Relaxed structures: Fm-3m Cu(111) on Pm-3m LaPd3(111)

16 cells of Cu(111) on 3 of LaPd3(111), with [1-10] along [1-21]; the film is strained by +1.5% and +1.5% in the plane and −0.9% along its normal. The learned potential PET-MAD placed the film on the substrate, for up to three pairs of terminations. DFT then relaxed up to 6 Å on each side of the interface, with the rest of the substrate held and the rest of the film rigid, and the same atoms of each slab alone.

The interface (Cu96La15Pd45), relaxed in r2SCAN+rVV10:
156
Lattice="0 10.2481 0 -8.8751 -5.124 0 0 0 35.84" pbc="T T F"
La -2.961 -1.696 6.811
La -5.919 3.428 6.811
La -0.003 3.428 6.811
Pd -7.376 -4.253 7.041
Pd -5.914 -1.72 7.044
Pd -7.417 0.872 7.044
Pd -4.417 0.871 7.041
Pd -1.5 0.872 7.044
Pd -8.873 3.404 7.044
Pd -2.956 3.404 7.044
Pd -4.459 5.996 7.044
Pd -1.459 5.995 7.041
Pd -7.428 -2.541 9.35
Pd -4.402 -2.537 9.352
La -5.916 0.003 9.368
Pd -2.958 -0.033 9.353
La 0.001 0.003 9.368
Pd -7.361 2.587 9.352
Pd -4.469 2.583 9.35
Pd -1.444 2.587 9.352
Pd -5.916 5.091 9.353
La -2.957 5.127 9.368
Pd 0 5.091 9.353
Pd -1.511 7.708 9.35
La -5.917 -3.416 11.77
Pd -7.396 -0.854 11.77
Pd -4.438 -0.854 11.77
Pd -1.479 -0.854 11.77
Pd -5.917 1.708 11.77
La -2.958 1.708 11.77
Pd 0 1.708 11.77
Pd -7.396 4.27 11.77
Pd -4.438 4.27 11.77
Pd -1.479 4.27 11.77
Pd -2.958 6.832 11.77
La 0 6.832 11.77
Pd -1.488 0.856 14.146
Pd -8.873 3.397 14.148
Pd -2.959 3.399 14.149
Pd -1.462 5.983 14.146
Pd -7.379 -4.253 14.151
La -8.858 -1.698 14.201
Pd -5.915 -1.713 14.211
La -2.973 -1.7 14.2
Pd -7.397 0.858 14.209
Pd -4.428 0.861 14.208
La -5.915 3.402 14.192
Pd -4.444 5.989 14.152
La 0 0 16.445
La -5.908 0.01 16.547
Pd -1.527 2.523 16.532
La -2.952 5.125 16.452
Pd -5.92 5.176 16.528
Pd -1.429 7.641 16.528
Pd -7.342 -2.61 16.676
Pd -2.922 0.076 16.667
Pd -7.464 2.573 16.665
Pd -4.355 2.574 16.664
Pd -0.018 5.199 16.677
Pd -4.472 7.633 16.68
Cu -8.09 -1.202 18.849
Cu -3.672 -1.2 18.846
Cu -5.886 2.645 18.828
Cu -5.883 -2.456 18.924
Cu -8.088 1.35 18.914
Cu -3.675 1.352 18.911
Cu -8.092 -3.73 18.985
Cu -1.484 0.098 18.996
Cu -1.43 2.676 19
Cu -8.057 3.903 18.997
Cu -3.697 3.878 19
Cu -5.867 5.212 19.004
Cu -1.399 5.217 18.992
Cu -3.662 6.535 18.987
Cu -1.442 7.801 19.002
Cu -5.876 0.096 19.243
Cu -7.352 -2.447 20.975
Cu -5.106 -1.248 21.035
Cu -7.426 0.079 21.03
Cu -2.957 0.076 20.977
Cu -5.112 1.43 21.035
Cu -0.701 1.363 20.997
Cu -7.337 2.618 20.976
Cu -2.911 2.637 20.996
Cu -5.159 3.927 21.002
Cu -0.697 3.922 21.004
Cu -7.367 5.216 21
Cu -2.924 5.209 20.968
Cu -5.145 6.488 20.994
Cu -0.704 6.508 20.993
Cu -2.915 7.785 21.001
Cu -0.694 9.066 20.998
Cu -8.853 -5.059 23.039
Cu -6.637 -3.775 23.024
Cu -8.85 -2.504 23.029
Cu -4.41 -2.514 23.044
Cu -6.634 -1.216 23.036
Cu -2.195 -1.214 23.029
Cu -8.869 0.066 23.043
Cu -4.419 0.064 23.035
Cu -6.636 1.339 23.035
Cu -2.199 1.337 23.023
Cu -8.849 2.627 23.024
Cu -4.406 2.64 23.046
Cu -6.641 3.902 23.027
Cu -2.2 3.909 23.026
Cu -4.413 5.187 23.026
Cu -2.199 6.464 23.027
Cu -8.122 -3.793 25.063
Cu -5.903 -2.512 25.063
Cu -8.122 -1.231 25.063
Cu -3.684 -1.231 25.063
Cu -5.903 0.05 25.063
Cu -1.465 0.05 25.063
Cu -8.122 1.331 25.063
Cu -3.684 1.331 25.063
Cu -5.903 2.612 25.063
Cu -1.465 2.612 25.063
Cu -8.122 3.893 25.063
Cu -3.684 3.893 25.063
Cu -5.903 5.174 25.063
Cu -1.465 5.174 25.063
Cu -3.684 6.455 25.063
Cu -1.465 7.736 25.063
Cu -7.388 -2.518 27.076
Cu -5.169 -1.237 27.076
Cu -7.388 0.044 27.076
Cu -2.95 0.044 27.076
Cu -5.169 1.325 27.076
Cu -0.731 1.325 27.076
Cu -7.388 2.606 27.076
Cu -2.95 2.606 27.076
Cu -5.169 3.887 27.076
Cu -0.731 3.887 27.076
Cu -7.388 5.168 27.076
Cu -2.95 5.168 27.076
Cu -5.169 6.449 27.076
Cu -0.731 6.449 27.076
Cu -2.95 7.73 27.076
Cu -0.731 9.011 27.076
Cu -8.866 -5.078 29.081
Cu -6.647 -3.797 29.081
Cu -8.866 -2.516 29.081
Cu -4.429 -2.516 29.081
Cu -6.647 -1.235 29.081
Cu -2.21 -1.235 29.081
Cu -8.866 0.046 29.081
Cu -4.429 0.046 29.081
Cu -6.647 1.327 29.081
Cu -2.21 1.327 29.081
Cu -8.866 2.608 29.081
Cu -4.429 2.608 29.081
Cu -6.647 3.889 29.081
Cu -2.21 3.889 29.081
Cu -4.429 5.17 29.081
Cu -2.21 6.451 29.081

The strained slab of Fm-3m Cu(111) alone (Cu96), relaxed in r2SCAN+rVV10:
96
Lattice="0 10.2481 0 -8.8751 -5.124 0 0 0 24" pbc="T T F"
Cu -8.088 -3.731 6.951
Cu -5.87 -2.45 6.951
Cu -8.088 -1.169 6.951
Cu -3.651 -1.169 6.951
Cu -5.87 0.112 6.951
Cu -1.432 0.112 6.951
Cu -8.088 1.393 6.951
Cu -3.651 1.393 6.951
Cu -5.87 2.674 6.951
Cu -1.432 2.674 6.951
Cu -8.088 3.955 6.951
Cu -3.651 3.955 6.951
Cu -5.87 5.236 6.951
Cu -1.432 5.236 6.951
Cu -3.651 6.517 6.951
Cu -1.432 7.798 6.951
Cu -7.349 -2.45 8.954
Cu -5.131 -1.169 8.954
Cu -7.349 0.112 8.954
Cu -2.912 0.112 8.954
Cu -5.131 1.393 8.954
Cu -0.693 1.393 8.954
Cu -7.349 2.674 8.954
Cu -2.912 2.674 8.954
Cu -5.131 3.955 8.954
Cu -0.693 3.955 8.954
Cu -7.349 5.236 8.954
Cu -2.912 5.236 8.954
Cu -5.131 6.517 8.954
Cu -0.693 6.517 8.954
Cu -2.912 7.798 8.954
Cu -0.693 9.079 8.954
Cu -8.839 -5.029 10.979
Cu -6.621 -3.748 10.979
Cu -8.839 -2.467 10.979
Cu -4.402 -2.467 10.979
Cu -6.621 -1.186 10.979
Cu -2.183 -1.186 10.979
Cu -8.839 0.095 10.979
Cu -4.402 0.095 10.979
Cu -6.621 1.376 10.979
Cu -2.183 1.376 10.979
Cu -8.839 2.657 10.979
Cu -4.402 2.657 10.979
Cu -6.621 3.938 10.979
Cu -2.183 3.938 10.979
Cu -4.402 5.219 10.979
Cu -2.183 6.5 10.979
Cu -8.104 -3.754 13.004
Cu -5.885 -2.473 13.004
Cu -8.104 -1.192 13.004
Cu -3.666 -1.192 13.004
Cu -5.885 0.089 13.004
Cu -1.447 0.089 13.004
Cu -8.104 1.37 13.004
Cu -3.666 1.37 13.004
Cu -5.885 2.651 13.004
Cu -1.447 2.651 13.004
Cu -8.104 3.932 13.004
Cu -3.666 3.932 13.004
Cu -5.885 5.213 13.004
Cu -1.447 5.213 13.004
Cu -3.666 6.494 13.004
Cu -1.447 7.775 13.004
Cu -7.37 -2.479 15.018
Cu -5.151 -1.198 15.018
Cu -7.37 0.083 15.018
Cu -2.932 0.083 15.018
Cu -5.151 1.364 15.018
Cu -0.713 1.364 15.018
Cu -7.37 2.645 15.018
Cu -2.932 2.645 15.018
Cu -5.151 3.926 15.018
Cu -0.713 3.926 15.018
Cu -7.37 5.207 15.018
Cu -2.932 5.207 15.018
Cu -5.151 6.488 15.018
Cu -0.713 6.488 15.018
Cu -2.932 7.769 15.018
Cu -0.713 9.05 15.018
Cu -8.848 -5.039 17.023
Cu -6.629 -3.758 17.023
Cu -8.848 -2.477 17.023
Cu -4.411 -2.477 17.023
Cu -6.629 -1.196 17.023
Cu -2.192 -1.196 17.023
Cu -8.848 0.085 17.023
Cu -4.411 0.085 17.023
Cu -6.629 1.366 17.023
Cu -2.192 1.366 17.023
Cu -8.848 2.647 17.023
Cu -4.411 2.647 17.023
Cu -6.629 3.928 17.023
Cu -2.192 3.928 17.023
Cu -4.411 5.209 17.023
Cu -2.192 6.49 17.023
